Relaxed structures: P2/c GdTaO4(010) on Fm-3m KCl(110)

4 cells of GdTaO4(010) on 4 of KCl(110), with [201] along [1-1-1]; the film is strained by +3.7% and −2.3% in the plane and −0.9% along its normal. The learned potential PET-MAD placed the film on the substrate, for up to three pairs of terminations. DFT then relaxed up to 6 Å on each side of the interface, with the rest of the substrate held and the rest of the film rigid, and the same atoms of each slab alone.

The interface (36 Cl, 32 Gd, 36 K, 128 O and 32 Ta atoms), relaxed in r2SCAN+rVV10:
264
Lattice="8.8252 6.2403 0 -8.8252 6.2403 0 0 0 53.76" pbc="T T F"
Cl -4.405 3.118 6.672
Cl 0.008 3.118 6.672
K -4.417 6.239 6.726
K -0.004 6.239 6.726
K 4.409 6.239 6.726
K 8.821 6.239 6.726
Cl -4.405 9.358 6.672
Cl 0.008 9.358 6.672
K -2.202 3.123 8.802
K 2.211 3.123 8.802
Cl -6.62 6.243 8.81
Cl -2.208 6.243 8.81
Cl 2.205 6.243 8.81
Cl 6.617 6.243 8.81
K -2.202 9.363 8.802
K 2.211 9.363 8.802
K 0 0 11.044
Cl -4.413 3.12 11.044
Cl 0 3.12 11.044
Cl 4.413 3.12 11.044
K -4.413 6.24 11.044
K 0 6.24 11.044
K 4.413 6.24 11.044
Cl 0 9.361 11.044
K -2.206 3.12 13.25
K 2.206 3.12 13.25
Cl -6.619 6.24 13.25
Cl -2.206 6.24 13.25
Cl 2.206 6.24 13.25
Cl 6.619 6.24 13.25
K -2.206 9.361 13.25
K 2.206 9.361 13.25
K 0 0 15.456
Cl -4.413 3.12 15.456
Cl 0 3.12 15.456
Cl 4.413 3.12 15.456
K -4.413 6.24 15.456
K 0 6.24 15.456
K 4.413 6.24 15.456
Cl 0 9.361 15.456
K -2.206 3.12 17.663
K 2.206 3.12 17.663
Cl -6.619 6.24 17.663
Cl -2.206 6.24 17.663
Cl 2.206 6.24 17.663
Cl 6.619 6.24 17.663
K -2.206 9.361 17.663
K 2.206 9.361 17.663
K -4.498 6.189 19.828
K 4.44 6.168 19.838
Cl 4.417 9.299 19.837
Cl 0.049 9.411 19.777
K 0.048 0.054 19.88
K 0.006 6.291 19.888
Cl -4.47 9.292 19.898
Cl 0.003 3.179 20.014
Cl -2.403 6.185 21.947
K -2.127 9.345 21.93
Cl 2.304 6.089 22.036
Cl 6.706 6.257 21.963
K 2.273 9.338 22.033
K -2.377 3.092 22.149
K 2.24 3.058 22.235
Cl -6.632 6.253 22.189
Cl 0.087 8.653 23.782
K -0.183 5.763 23.871
K 4.569 6.696 24.11
K -4.354 6.729 24.31
K -0.062 11.623 24.382
Cl 5.283 3.781 24.491
Cl -4.872 3.472 24.62
Cl -0.794 2.818 24.707
O -3.339 5.373 26.395
O -0.567 5.867 26.41
O 3.305 6.484 26.404
O 6.017 7.106 26.367
O -4.98 8.449 26.416
O -1.085 9.777 26.437
O 1.191 1.458 26.463
O 1.515 10.726 26.456
Gd -3.089 9.319 27.249
Gd -0.874 1.571 27.267
Gd -5.246 4.524 27.262
Gd 1.37 6.168 27.438
Ta 2.458 2.111 27.604
Ta -1.946 5.47 27.579
Ta 4.666 6.896 27.593
Ta 0.242 10.116 27.634
O -1.453 3.587 28.208
O 1.925 4.034 28.166
O 0.796 8.242 28.248
O 4.162 8.757 28.221
O 5.149 5.068 28.267
O -2.423 7.277 28.282
O -0.304 11.944 28.295
O -5.842 6.571 28.354
O -3.573 5.131 29.05
O 6.298 7.2 29.042
O 0.768 1.997 29.063
O -0.28 5.642 29.074
O 3.013 6.678 29.081
O -4.72 8.721 29.063
O -1.396 9.836 29.089
O 1.94 10.3 29.078
Ta 0.254 3.81 29.671
Ta 6.879 5.404 29.698
Ta -4.156 6.919 29.701
Ta 2.466 8.502 29.703
Gd -3.049 3.049 30.094
Gd 3.58 4.56 30.102
Gd -7.462 6.15 30.119
Gd -0.858 7.745 30.113
O -0.945 3.132 30.915
O 1.46 4.498 30.901
O 5.677 4.687 30.934
O -2.961 7.632 30.944
O 1.267 7.817 30.937
O 3.677 9.189 30.931
O 8.065 6.076 30.953
O -5.339 6.245 30.965
O 1.264 1.558 31.82
O 3.666 2.958 31.818
O -3.148 4.678 31.82
O -0.747 6.078 31.818
O 3.471 6.238 31.82
O 5.872 7.638 31.818
O -0.942 9.358 31.82
O 1.459 10.758 31.818
Gd -0.843 1.476 32.654
Gd -5.256 4.596 32.654
Gd 1.363 6.156 32.654
Gd -3.05 9.276 32.654
Ta 2.467 2.256 33.075
Ta -1.945 5.377 33.075
Ta 4.673 6.937 33.075
Ta 0.261 10.057 33.075
O -1.445 3.566 33.774
O 1.967 4.065 33.777
O 5.174 5.126 33.774
O -5.857 6.686 33.774
O -2.446 7.185 33.777
O 0.762 8.246 33.774
O 4.173 8.745 33.777
O -0.239 11.865 33.777
O 0.763 2.006 34.412
O -3.65 5.126 34.412
O -0.239 5.625 34.406
O 2.969 6.686 34.412
O 6.379 7.185 34.406
O -4.652 8.745 34.406
O -1.443 9.807 34.412
O 1.967 10.305 34.406
Ta 0.259 3.814 35.11
Ta 6.878 5.374 35.11
Ta -4.154 6.934 35.11
Ta 2.465 8.494 35.11
Gd -3.052 3.035 35.53
Gd 3.567 4.596 35.53
Gd -7.464 6.156 35.53
Gd -0.845 7.716 35.53
O -0.943 3.118 36.366
O 1.459 4.518 36.364
O 5.676 4.678 36.366
O 8.078 6.078 36.364
O -5.355 6.238 36.366
O -2.954 7.638 36.364
O 1.264 7.798 36.366
O 3.665 9.198 36.364
O 1.264 1.558 37.232
O 3.666 2.958 37.23
O -3.148 4.678 37.232
O -0.747 6.078 37.23
O 3.471 6.238 37.232
O 5.872 7.638 37.23
O -0.942 9.358 37.232
O 1.459 10.758 37.23
Gd -0.843 1.476 38.066
Gd -5.256 4.596 38.066
Gd 1.363 6.156 38.066
Gd -3.05 9.276 38.066
Ta 2.467 2.256 38.486
Ta -1.945 5.377 38.486
Ta 4.673 6.937 38.486
Ta 0.261 10.057 38.486
O -1.445 3.566 39.185
O 1.967 4.065 39.188
O 5.174 5.126 39.185
O -5.857 6.686 39.185
O -2.446 7.185 39.188
O 0.762 8.246 39.185
O 4.173 8.745 39.188
O -0.239 11.865 39.188
O 0.763 2.006 39.823
O -3.65 5.126 39.823
O -0.239 5.625 39.818
O 2.969 6.686 39.823
O 6.379 7.185 39.818
O -4.652 8.745 39.818
O -1.443 9.807 39.823
O 1.967 10.305 39.818
Ta 0.259 3.814 40.521
Ta 6.878 5.374 40.521
Ta -4.154 6.934 40.521
Ta 2.465 8.494 40.521
Gd -3.052 3.035 40.941
Gd 3.567 4.596 40.941
Gd -7.464 6.156 40.941
Gd -0.845 7.716 40.941
O -0.943 3.118 41.777
O 1.459 4.518 41.776
O 5.676 4.678 41.777
O 8.078 6.078 41.776
O -5.355 6.238 41.777
O -2.954 7.638 41.776
O 1.264 7.798 41.777
O 3.665 9.198 41.776
O 1.248 1.563 42.63
O 3.679 2.951 42.629
O -3.164 4.683 42.63
O -0.733 6.072 42.629
O 3.455 6.243 42.63
O 5.886 7.632 42.629
O -0.958 9.363 42.63
O 1.473 10.752 42.629
Gd -0.845 1.476 43.46
Gd -5.257 4.596 43.46
Gd 1.362 6.157 43.46
Gd -3.051 9.277 43.46
Ta 2.465 2.257 43.856
Ta -1.948 5.377 43.856
Ta 4.671 6.937 43.856
Ta 0.258 10.057 43.856
O -1.412 3.567 44.483
O 1.929 4.063 44.484
O 5.207 5.127 44.483
O -5.825 6.688 44.483
O -2.484 7.184 44.484
O 0.794 8.248 44.483
O 4.135 8.744 44.484
O -0.277 11.864 44.484
O 0.765 1.978 45.311
O -3.647 5.098 45.311
O -0.253 5.652 45.307
O 2.972 6.659 45.311
O 6.366 7.212 45.307
O -4.665 8.772 45.307
O -1.441 9.779 45.311
O 1.954 10.332 45.307
Ta 0.254 3.814 46.005
Ta 6.873 5.374 46.005
Ta -4.158 6.934 46.005
Ta 2.461 8.494 46.005
Gd -3.055 3.036 46.148
Gd 3.564 4.596 46.148
Gd -7.468 6.156 46.148
Gd -0.849 7.716 46.148
O -1.131 3.42 47.14
O 1.639 4.212 47.14
O 5.488 4.98 47.14
O -5.543 6.54 47.14
O -2.774 7.332 47.14
O 1.076 8.101 47.14
O 3.845 8.893 47.14
O -0.568 12.013 47.14

The strained slab of P2/c GdTaO4(010) alone (32 Gd, 128 O and 32 Ta atoms), relaxed in r2SCAN+rVV10:
192
Lattice="8.8252 6.2403 0 -8.8252 6.2403 0 0 0 34.56" pbc="T T F"
O 1.106 1.854 6.886
O -3.307 4.975 6.886
O -0.586 5.778 6.885
O 3.312 6.535 6.886
O 6.033 7.338 6.885
O -4.998 8.898 6.885
O -1.1 9.655 6.886
O 1.62 10.458 6.885
Gd -0.843 1.476 7.854
Gd -5.256 4.596 7.854
Gd 1.363 6.156 7.854
Gd -3.049 9.276 7.854
Ta 2.466 2.256 8.04
Ta -1.946 5.376 8.04
Ta 4.673 6.936 8.04
Ta 0.26 10.056 8.04
O -1.424 3.538 8.728
O 1.945 4.095 8.728
O 5.194 5.098 8.728
O -5.837 6.658 8.728
O -2.468 7.215 8.728
O 0.782 8.218 8.728
O 4.151 8.775 8.728
O -0.262 11.895 8.728
O 0.806 2.008 9.559
O -3.606 5.128 9.559
O -0.286 5.624 9.558
O 3.013 6.688 9.559
O 6.333 7.184 9.558
O -4.699 8.745 9.558
O -1.4 9.808 9.559
O 1.92 10.305 9.558
Ta 0.26 3.816 10.18
Ta 6.879 5.376 10.18
Ta -4.153 6.936 10.181
Ta 2.466 8.496 10.18
Gd -3.049 3.036 10.583
Gd 3.57 4.596 10.583
Gd -7.462 6.156 10.583
Gd -0.843 7.716 10.584
O -0.942 3.128 11.417
O 1.462 4.504 11.417
O 5.677 4.688 11.417
O 8.081 6.064 11.417
O -5.355 6.248 11.417
O -2.951 7.624 11.417
O 1.264 7.808 11.417
O 3.668 9.184 11.417
O 1.265 1.556 12.303
O 3.666 2.956 12.301
O -3.147 4.677 12.303
O -0.746 6.076 12.301
O 3.471 6.237 12.303
O 5.873 7.636 12.301
O -0.941 9.357 12.303
O 1.46 10.757 12.301
Gd -0.843 1.474 13.136
Gd -5.255 4.594 13.136
Gd 1.364 6.154 13.136
Gd -3.049 9.274 13.136
Ta 2.468 2.255 13.557
Ta -1.945 5.375 13.557
Ta 4.674 6.935 13.557
Ta 0.262 10.056 13.557
O -1.444 3.564 14.256
O 1.968 4.063 14.259
O 5.175 5.125 14.256
O -5.857 6.685 14.256
O -2.445 7.183 14.259
O 0.762 8.245 14.256
O 4.174 8.743 14.259
O -0.239 11.864 14.259
O 0.764 2.005 14.894
O -3.649 5.125 14.894
O -0.239 5.623 14.889
O 2.97 6.685 14.894
O 6.38 7.184 14.889
O -4.651 8.744 14.889
O -1.443 9.805 14.894
O 1.967 10.304 14.889
Ta 0.26 3.813 15.592
Ta 6.878 5.373 15.592
Ta -4.153 6.933 15.592
Ta 2.466 8.493 15.592
Gd -3.051 3.034 16.012
Gd 3.568 4.594 16.012
Gd -7.463 6.154 16.012
Gd -0.845 7.714 16.012
O -0.942 3.116 16.848
O 1.46 4.516 16.846
O 5.677 4.676 16.848
O 8.079 6.076 16.846
O -5.354 6.237 16.848
O -2.953 7.636 16.846
O 1.265 7.797 16.848
O 3.666 9.197 16.846
O 1.265 1.556 17.714
O 3.666 2.956 17.712
O -3.147 4.677 17.714
O -0.746 6.076 17.712
O 3.471 6.237 17.714
O 5.873 7.636 17.712
O -0.941 9.357 17.714
O 1.46 10.757 17.712
Gd -0.843 1.474 18.548
Gd -5.255 4.594 18.548
Gd 1.364 6.154 18.548
Gd -3.049 9.274 18.548
Ta 2.468 2.255 18.968
Ta -1.945 5.375 18.968
Ta 4.674 6.935 18.968
Ta 0.262 10.056 18.968
O -1.444 3.564 19.667
O 1.968 4.063 19.671
O 5.175 5.125 19.667
O -5.857 6.685 19.667
O -2.445 7.183 19.671
O 0.762 8.245 19.667
O 4.174 8.743 19.671
O -0.239 11.864 19.671
O 0.764 2.005 20.305
O -3.649 5.125 20.305
O -0.239 5.623 20.3
O 2.97 6.685 20.305
O 6.38 7.184 20.3
O -4.651 8.744 20.3
O -1.443 9.805 20.305
O 1.967 10.304 20.3
Ta 0.26 3.813 21.004
Ta 6.878 5.373 21.004
Ta -4.153 6.933 21.004
Ta 2.466 8.493 21.004
Gd -3.051 3.034 21.424
Gd 3.568 4.594 21.424
Gd -7.463 6.154 21.424
Gd -0.845 7.714 21.424
O -0.942 3.116 22.259
O 1.46 4.516 22.258
O 5.677 4.676 22.259
O 8.079 6.076 22.258
O -5.354 6.237 22.259
O -2.953 7.636 22.258
O 1.265 7.797 22.259
O 3.666 9.197 22.258
O 1.249 1.561 23.112
O 3.68 2.95 23.112
O -3.163 4.681 23.112
O -0.733 6.07 23.112
O 3.455 6.242 23.112
O 5.886 7.63 23.112
O -0.957 9.362 23.112
O 1.474 10.75 23.112
Gd -0.844 1.475 23.943
Gd -5.256 4.595 23.943
Gd 1.362 6.155 23.943
Gd -3.05 9.275 23.943
Ta 2.465 2.255 24.338
Ta -1.947 5.376 24.338
Ta 4.672 6.936 24.338
Ta 0.259 10.056 24.338
O -1.412 3.566 24.965
O 1.93 4.062 24.966
O 5.207 5.126 24.965
O -5.824 6.686 24.965
O -2.483 7.182 24.966
O 0.795 8.246 24.965
O 4.136 8.742 24.966
O -0.277 11.862 24.966
O 0.766 1.977 25.794
O -3.647 5.097 25.794
O -0.252 5.651 25.789
O 2.972 6.657 25.794
O 6.367 7.211 25.789
O -4.664 8.771 25.789
O -1.44 9.777 25.794
O 1.954 10.331 25.789
Ta 0.255 3.813 26.488
Ta 6.874 5.373 26.488
Ta -4.157 6.933 26.488
Ta 2.462 8.493 26.488
Gd -3.054 3.035 26.63
Gd 3.564 4.595 26.63
Gd -7.467 6.155 26.63
Gd -0.848 7.715 26.63
O -1.13 3.419 27.622
O 1.639 4.211 27.622
O 5.489 4.979 27.622
O -5.542 6.539 27.622
O -2.773 7.331 27.622
O 1.076 8.099 27.622
O 3.846 8.891 27.622
O -0.567 12.011 27.622
